Relaxed structures from a DFT study of the gas-phase ligand exchange BBr3 + SiH2Cl2 → BBr2Cl + SiH2BrCl

They can include metastable forms and fragments. Learned potentials proposed many of the starting structures.

A free molecule (1 Br, 1 Cl, 2 H and 1 Si atoms, singlet), relaxed in ωB97X-D3(BJ):
5
pbc="F F F"
Cl -1.032 1.41 0.919
Si 0.147 0.054 -0.044
H 0.447 0.563 -1.394
H 1.362 -0.17 0.759
Br -0.924 -1.857 -0.24
